Relaxed crystal structures

KSbO2 (C2/c), relaxed in r2SCAN:
{"group": "C2/c", "cell": {"a": 7.877, "b": 8.326, "c": 5.598, "beta": 124.8}, "sites": [["K", "4e", 0, 0.6345, 0.25], ["Sb", "4e", 0, 0.0978, 0.25], ["O", "8f", 0.1812, 0.9488, 0.219]]}

KBiO2 (C2/c), relaxed in r2SCAN:
{"group": "C2/c", "cell": {"a": 7.855, "b": 7.956, "c": 5.968, "beta": 124.96}, "sites": [["K", "4e", 0, 0.6304, 0.25], ["Bi", "4e", 0, 0.1052, 0.25], ["O", "8f", 0.1899, 0.9353, 0.2231]]}

KAlO2 (Fd-3m), relaxed in r2SCAN:
{"group": "Fd-3m", "origin": 2, "cell": {"a": 7.98}, "sites": [["K", "8b", 0.375, 0.375, 0.375], ["Al", "8a", 0.125, 0.125, 0.125], ["O", "16c", 0, 0, 0]]}

KAlO2 (I-42d), relaxed in r2SCAN:
{"group": "I-42d", "cell": {"a": 5.465, "c": 7.687}, "sites": [["K", "4b", 0, 0, 0.5], ["Al", "4a", 0, 0, 0], ["O", "8d", 0.1006, 0.25, 0.125]]}

KInO2 (I-42d), relaxed in r2SCAN:
{"group": "I-42d", "cell": {"a": 6.017, "c": 7.896}, "sites": [["K", "4b", 0, 0, 0.5], ["In", "4a", 0, 0, 0], ["O", "8d", 0.1668, 0.25, 0.125]]}

KScO2 (I-42d), relaxed in r2SCAN:
{"group": "I-42d", "cell": {"a": 5.813, "c": 8.378}, "sites": [["K", "4b", 0, 0, 0.5], ["Sc", "4a", 0, 0, 0], ["O", "8d", 0.1455, 0.25, 0.125]]}

KLaO2 (I41/amd), relaxed in r2SCAN:
{"group": "I4_1/amd", "origin": 1, "cell": {"a": 5.097, "c": 11.146}, "sites": [["K", "4b", 0, 0, 0.5], ["La", "4a", 0, 0, 0], ["O", "8e", 0, 0, 0.2134]]}

KGaO2 (Ima2), relaxed in r2SCAN:
{"group": "Ima2", "cell": {"a": 5.736, "b": 7.843, "c": 5.465}, "sites": [["K", "4b", 0.25, 0.6352, 0], ["Ga", "4b", 0.25, 0.1279, 0.9836], ["O", "4a", 0, 0, 0.8836], ["O", "4b", 0.25, 0.1678, 0.3158]]}
